Relaxed surfaces of KLi3S2 (P-3m1)

Miller indices refer to the conventional cell with roughly a = 4.2 Å, c = 7.2 Å. A slab's termination, or an adsorbate's site, needn't be the most stable one. Unless it was free, the lattice is the bulk crystal's, which may come from another functional.

A (01-11) slab (10 K, 30 Li and 20 S atoms), relaxed in r2SCAN with the first 30 atoms held:
60
Lattice="8.2643 0 0 -2.0661 8.2018 0 0 0 31.6597" pbc="T T F"
S 2.066 7.234 12.511
S 6.198 7.234 12.511
K 2.066 1.561 12.61
K 6.198 1.561 12.61
S 0 4.091 12.709
S 4.132 4.091 12.709
Li 2.066 4.983 13.602
Li 6.198 4.983 13.602
Li 0 6.443 14.22
Li 4.132 6.443 14.22
Li 2.066 7.903 14.838
Li 6.198 7.903 14.838
S 2.066 0.593 15.731
S 6.198 0.593 15.731
K 0 3.123 15.83
K 4.132 3.123 15.83
S 2.066 5.652 15.929
S 6.198 5.652 15.929
Li 0 6.544 16.822
Li 4.132 6.544 16.822
Li 2.066 8.004 17.44
Li 6.198 8.004 17.44
Li 2.066 1.263 18.057
Li 6.198 1.263 18.057
S 0 2.155 18.951
S 4.132 2.155 18.951
K 2.066 4.684 19.05
K 6.198 4.684 19.05
S 0 7.213 19.149
S 4.132 7.213 19.149
Li 0.002 3.257 8.21
Li 2.117 4.836 8.511
Li 6.151 4.838 8.512
S 0.004 5.67 9.008
Li 4.134 3.287 9.345
S 4.132 5.697 9.313
K 2.053 8.176 9.343
S 1.951 2.545 9.363
S 6.317 2.543 9.36
K -2.05 8.148 9.395
Li 0.001 3.528 10.473
Li 2.459 4.52 11.038
Li 5.808 4.517 11.041
Li 0.004 6.226 11.526
Li 4.131 6.4 11.636
Li 6.2 8.047 20.024
Li 4.128 0.019 20.134
Li 1.673 1.726 20.622
Li 6.588 1.728 20.619
Li 4.131 2.717 21.187
S 0 0.549 22.346
Li -0.002 2.958 22.315
S 2.181 3.701 22.297
S 6.079 3.702 22.3
K 0.013 6.272 22.316
K 4.116 6.3 22.265
S 4.128 0.575 22.652
Li 2.015 1.409 23.149
Li 6.245 1.408 23.148
Li 4.13 2.988 23.449

A (01-11) slab (5 K, 15 Li and 10 S atoms), relaxed in r2SCAN with the first 14 atoms held:
30
Lattice="4.1321 0 0 -2.0661 8.2018 0 0 0 31.0421" pbc="T T F"
S 2.066 7.234 12.511
K 2.066 1.561 12.61
S 0 4.091 12.709
Li 2.066 4.983 13.602
Li 0 6.443 14.22
Li 2.066 7.903 14.838
S 2.066 0.593 15.731
K 0 3.123 15.83
S 2.066 5.652 15.929
Li 0 6.544 16.822
Li 2.066 8.004 17.44
Li 2.066 1.263 18.057
S 0 2.155 18.951
K 2.066 4.684 19.05
Li 0 3.168 8.092
Li 2.066 4.844 8.562
S 2.066 2.53 9.241
S 0 5.647 9.261
K 2.066 8.142 9.329
Li 0 3.458 10.458
Li 2.066 4.983 11.2
Li 0 6.384 11.64
S 0 7.206 19.034
Li 2.066 8.133 20.079
Li 2.066 1.668 20.631
Li 0 2.897 21.593
S 2.066 3.815 22.05
S 0 0.597 22.368
K 0 6.273 22.423
Li 2.066 1.69 23.178

A (0001) slab (4 K, 12 Li and 8 S atoms), relaxed in r2SCAN:
24
Lattice="4.1321 0 0 0 7.1571 0 0 0 30.3198" pbc="T T F"
Li 0 7.138 8.415
Li 0 2.63 8.658
S 2.066 1.09 8.97
Li 2.066 5.75 8.971
S 0 4.881 9.336
K 2.066 3.527 11.402
K 0 0.026 11.528
S 0 2.387 13.695
S 2.066 5.964 13.712
Li 2.066 1.197 14.144
Li 0 4.768 14.081
Li 2.066 3.619 15.133
Li 0 7.117 15.187
Li 0 2.382 16.176
Li 2.066 5.967 16.239
S 2.066 1.192 16.625
S 0 4.771 16.608
K 2.066 3.553 18.792
K 0 0.052 18.918
S 2.066 5.855 20.984
Li 0 4.986 21.349
S 0 2.488 21.35
Li 2.066 0.948 21.662
Li 2.066 3.598 21.905

A (01-12) slab (10 K, 30 Li and 20 S atoms), relaxed in r2SCAN with the first 24 atoms held:
60
Lattice="8.2643 0 0 0 10.2804 0 0 0 28.4045" pbc="T T F"
S 2.066 7.416 12.22
S 6.198 7.416 12.22
Li 0 8.543 12.789
Li 4.132 8.543 12.789
K 0 4.983 12.918
K 4.132 4.983 12.918
Li 2.066 10.123 12.918
Li 6.198 10.123 12.918
Li 0 1.423 13.047
Li 4.132 1.423 13.047
S 2.066 2.549 13.616
S 6.198 2.549 13.616
S 0 9.907 14.789
S 4.132 9.907 14.789
Li 2.066 0.754 15.357
Li 6.198 0.754 15.357
Li 0 2.334 15.487
Li 4.132 2.334 15.487
K 2.066 7.474 15.487
K 6.198 7.474 15.487
Li 2.066 3.914 15.616
Li 6.198 3.914 15.616
S 0 5.041 16.185
S 4.132 5.041 16.185
K 0.018 9.968 7.786
Li 8.13 6.579 8.031
Li 4.15 6.975 8.061
Li 2.098 5.172 8.255
S 1.923 7.656 8.298
S 6.24 7.852 8.524
S 0.094 4.673 9.46
S 4.011 4.935 9.625
Li 6.233 5.686 9.573
K 6.124 2.491 10.347
Li 1.933 6.112 10.303
K 2.096 2.445 10.424
Li 7.94 7.737 10.395
Li 2.16 9.081 10.372
Li 6.021 9.308 10.4
Li 4.392 7.208 10.614
S 8.237 0.038 10.97
S 4.075 0.105 11.104
S 2.007 2.07 17.302
S 6.172 2.139 17.434
Li 2.337 5.251 17.794
Li 3.956 3.146 18.004
Li 0.094 3.378 18.033
Li 5.868 4.729 18.006
K 0.03 10.012 17.986
K 4.059 9.964 18.048
Li 8.134 6.341 18.104
Li 4.166 6.78 18.85
S 1.944 7.523 18.782
S 6.295 7.783 18.948
S 4.173 4.606 19.88
S 8.122 4.799 20.11
Li 0.033 7.283 20.153
Li 2.083 5.479 20.346
Li 6.066 5.875 20.375
K 6.215 2.488 20.616

A (10-10) slab (8 K, 24 Li and 16 S atoms), relaxed in r2SCAN with the first 20 atoms held:
48
Lattice="8.2643 0 0 4.1321 7.3799 0 0 0 29.8741" pbc="T T F"
Li 4.132 2.646 12.551
Li 8.264 2.646 12.551
S 4.132 5.147 12.551
S 8.264 5.147 12.551
S 2.066 2.233 13.744
S 6.198 2.233 13.744
Li 6.198 4.734 13.744
Li 10.33 4.734 13.744
K 0 0 14.937
K 4.132 0 14.937
Li 4.132 3.69 14.937
Li 8.264 3.69 14.937
Li 2.066 2.646 16.13
Li 6.198 2.646 16.13
S 6.198 5.147 16.13
S 10.33 5.147 16.13
S 4.132 2.233 17.323
S 8.264 2.233 17.323
Li 4.132 4.734 17.323
Li 8.264 4.734 17.323
K 4.132 7.226 7.968
Li 4.132 3.824 8.179
S 6.026 5.027 8.882
S 10.503 5.027 8.882
Li 8.264 4.547 8.999
Li 2.057 2.687 9.189
Li 6.207 2.687 9.189
S 4.132 2.065 9.933
S 8.264 2.191 10.099
Li 4.132 4.578 10.326
Li 6.572 4.125 11.225
Li 9.957 4.125 11.225
K 2.124 0.007 11.306
K 6.14 0.007 11.306
K 6.294 7.319 18.411
K 10.234 7.319 18.411
Li 6.653 3.146 18.714
Li 9.876 3.146 18.714
Li 4.132 2.813 19.785
S 8.264 5.226 19.916
S 4.132 5.57 19.932
Li 8.264 0.606 20.695
Li 6.059 4.621 20.795
Li 10.47 4.621 20.795
S 2.025 2.149 20.869
S 6.239 2.149 20.869
Li 8.264 3.195 21.055
K 4.132 0.274 21.989
